Relaxed structures: Fm-3m Rh(111) on P63/mmc BaAgP(11-20)

12 cells of Rh(111) on 1 of BaAgP(11-20), with [01-1] along [1-100]; the film is strained by −3.5% and −4.6% in the plane and +2.4% along its normal. The learned potential PET-MAD placed the film on the substrate, for up to three pairs of terminations. DFT then relaxed up to 6 Å on each side of the interface, with the rest of the substrate held and the rest of the film rigid, and the same atoms of each slab alone.

The interface (Ag20Ba20P20Rh72), relaxed in r2SCAN+rVV10:
132
Lattice="7.7661 0 0 0 8.8647 0 0 0 48" pbc="T T F"
Ba 3.886 0.001 7.22
Ba 3.882 4.432 7.22
P 6.258 2.217 7.255
P 1.51 6.65 7.258
Ag 0.922 2.215 7.515
Ag 6.843 6.64 7.516
P 2.619 2.22 9.422
P 5.149 6.652 9.421
Ag 5.209 2.216 9.534
Ba 7.764 4.43 9.534
Ag 2.56 6.647 9.537
Ba 0 8.863 9.528
Ba 3.883 0 11.744
Ag 1.294 2.216 11.744
P 6.472 2.216 11.744
Ba 3.883 4.432 11.744
P 1.294 6.649 11.744
Ag 6.472 6.649 11.744
Ba 0 0 13.986
P 2.589 2.216 13.986
Ag 5.177 2.216 13.986
Ba 0 4.432 13.986
Ag 2.589 6.649 13.986
P 5.177 6.649 13.986
Ba 3.883 0 16.228
Ag 1.294 2.216 16.228
P 6.472 2.216 16.228
Ba 3.883 4.432 16.228
P 1.294 6.649 16.228
Ag 6.472 6.649 16.228
Ba 0 0 18.47
P 2.589 2.216 18.47
Ag 5.177 2.216 18.47
Ba 0 4.432 18.47
Ag 2.589 6.649 18.47
P 5.177 6.649 18.47
Ba 3.883 0 20.712
Ag 1.294 2.216 20.712
P 6.472 2.216 20.712
Ba 3.883 4.432 20.712
P 1.294 6.649 20.712
Ag 6.472 6.649 20.712
P 2.618 2.217 22.946
Ag 5.149 2.206 22.93
Ba 7.759 4.43 22.907
Ag 2.617 6.638 22.93
P 5.148 6.65 22.946
Ba 0.006 8.862 22.907
Ag 1.3 2.231 25.074
P 6.438 2.18 25.087
P 1.328 6.612 25.086
Ag 6.466 6.663 25.074
Ba 3.894 4.418 25.372
Ba 3.872 8.85 25.37
Ba 7.695 4.417 27.099
Ba 0.072 8.85 27.099
Ag 5.29 2.131 27.339
Ag 2.476 6.565 27.339
P 2.546 2.366 27.701
P 5.219 6.797 27.699
Rh 2.588 4.069 29.247
Rh 5.177 8.502 29.244
Rh 1.253 1.817 29.504
Rh 6.513 6.25 29.503
Rh 3.867 1.828 29.604
Rh 3.899 6.261 29.604
Rh 5.195 4.029 29.681
Rh 1.293 6.244 29.75
Rh 2.57 8.461 29.681
Rh 6.472 1.811 29.75
Rh 0.01 4.035 29.866
Rh 7.755 8.467 29.866
Rh 3.903 0.337 31.832
Rh 3.863 4.769 31.832
Rh 1.312 0.344 31.949
Rh 6.452 0.333 31.947
Rh 0.01 2.535 31.949
Rh 2.586 2.56 31.864
Rh 5.168 2.562 31.915
Rh 1.314 4.766 31.947
Rh 6.454 4.776 31.949
Rh 2.597 6.995 31.915
Rh 5.179 6.992 31.864
Rh 7.755 6.967 31.949
Rh 2.595 1.081 34.135
Rh 5.169 1.082 34.132
Rh 3.881 3.296 34.122
Rh 2.597 5.514 34.132
Rh 5.17 5.513 34.136
Rh 3.885 7.729 34.123
Rh 0.004 1.079 34.16
Rh 1.298 3.297 34.152
Rh 6.468 3.296 34.176
Rh 7.762 5.512 34.16
Rh 1.297 7.729 34.176
Rh 6.468 7.729 34.152
Rh 1.294 1.807 36.383
Rh 3.883 1.807 36.383
Rh 6.472 1.807 36.383
Rh 0 4.023 36.383
Rh 2.589 4.023 36.383
Rh 5.177 4.023 36.383
Rh 1.294 6.24 36.383
Rh 3.883 6.24 36.383
Rh 6.472 6.24 36.383
Rh 0 8.456 36.383
Rh 2.589 8.456 36.383
Rh 5.177 8.456 36.383
Rh 1.291 0.318 38.597
Rh 3.88 0.318 38.597
Rh 6.469 0.318 38.597
Rh 2.586 2.535 38.597
Rh 5.174 2.535 38.597
Rh 7.763 2.535 38.597
Rh 1.291 4.751 38.597
Rh 3.88 4.751 38.597
Rh 6.469 4.751 38.597
Rh 2.586 6.967 38.597
Rh 5.174 6.967 38.597
Rh 7.763 6.967 38.597
Rh 2.587 1.056 40.808
Rh 5.176 1.056 40.808
Rh 7.765 1.056 40.808
Rh 1.293 3.272 40.808
Rh 3.882 3.272 40.808
Rh 6.47 3.272 40.808
Rh 2.587 5.489 40.808
Rh 5.176 5.489 40.808
Rh 7.765 5.489 40.808
Rh 1.293 7.705 40.808
Rh 3.882 7.705 40.808
Rh 6.47 7.705 40.808

The strained slab of Fm-3m Rh(111) alone (Rh72), relaxed in r2SCAN+rVV10:
72
Lattice="7.7661 0 0 0 8.8647 0 0 0 25.6" pbc="T T F"
Rh 1.294 1.824 7.242
Rh 3.883 1.824 7.242
Rh 6.472 1.824 7.242
Rh 0 4.04 7.242
Rh 2.589 4.04 7.242
Rh 5.177 4.04 7.242
Rh 1.294 6.256 7.242
Rh 3.883 6.256 7.242
Rh 6.472 6.256 7.242
Rh 0 8.472 7.242
Rh 2.589 8.472 7.242
Rh 5.177 8.472 7.242
Rh 1.294 0.346 9.453
Rh 3.883 0.346 9.453
Rh 6.471 0.346 9.453
Rh 0 2.562 9.453
Rh 2.588 2.562 9.453
Rh 5.177 2.562 9.453
Rh 1.294 4.778 9.453
Rh 3.883 4.778 9.453
Rh 6.471 4.778 9.453
Rh 0 6.994 9.453
Rh 2.588 6.994 9.453
Rh 5.177 6.994 9.453
Rh 0 1.08 11.685
Rh 2.588 1.08 11.685
Rh 5.177 1.08 11.685
Rh 1.294 3.296 11.685
Rh 3.883 3.296 11.685
Rh 6.471 3.296 11.685
Rh 0 5.512 11.685
Rh 2.588 5.512 11.685
Rh 5.177 5.512 11.685
Rh 1.294 7.728 11.685
Rh 3.883 7.728 11.685
Rh 6.471 7.728 11.685
Rh 1.294 1.807 13.918
Rh 3.883 1.807 13.918
Rh 6.472 1.807 13.918
Rh 0 4.023 13.918
Rh 2.589 4.023 13.918
Rh 5.177 4.023 13.918
Rh 1.294 6.239 13.918
Rh 3.883 6.239 13.918
Rh 6.472 6.239 13.918
Rh 0 8.455 13.918
Rh 2.589 8.455 13.918
Rh 5.177 8.455 13.918
Rh 1.291 0.318 16.133
Rh 3.88 0.318 16.133
Rh 6.469 0.318 16.133
Rh 2.586 2.534 16.133
Rh 5.174 2.534 16.133
Rh 7.763 2.534 16.133
Rh 1.291 4.75 16.133
Rh 3.88 4.75 16.133
Rh 6.469 4.75 16.133
Rh 2.586 6.966 16.133
Rh 5.174 6.966 16.133
Rh 7.763 6.966 16.133
Rh 2.587 1.056 18.344
Rh 5.176 1.056 18.344
Rh 7.765 1.056 18.344
Rh 1.293 3.272 18.344
Rh 3.882 3.272 18.344
Rh 6.47 3.272 18.344
Rh 2.587 5.488 18.344
Rh 5.176 5.488 18.344
Rh 7.765 5.488 18.344
Rh 1.293 7.704 18.344
Rh 3.882 7.704 18.344
Rh 6.47 7.704 18.344
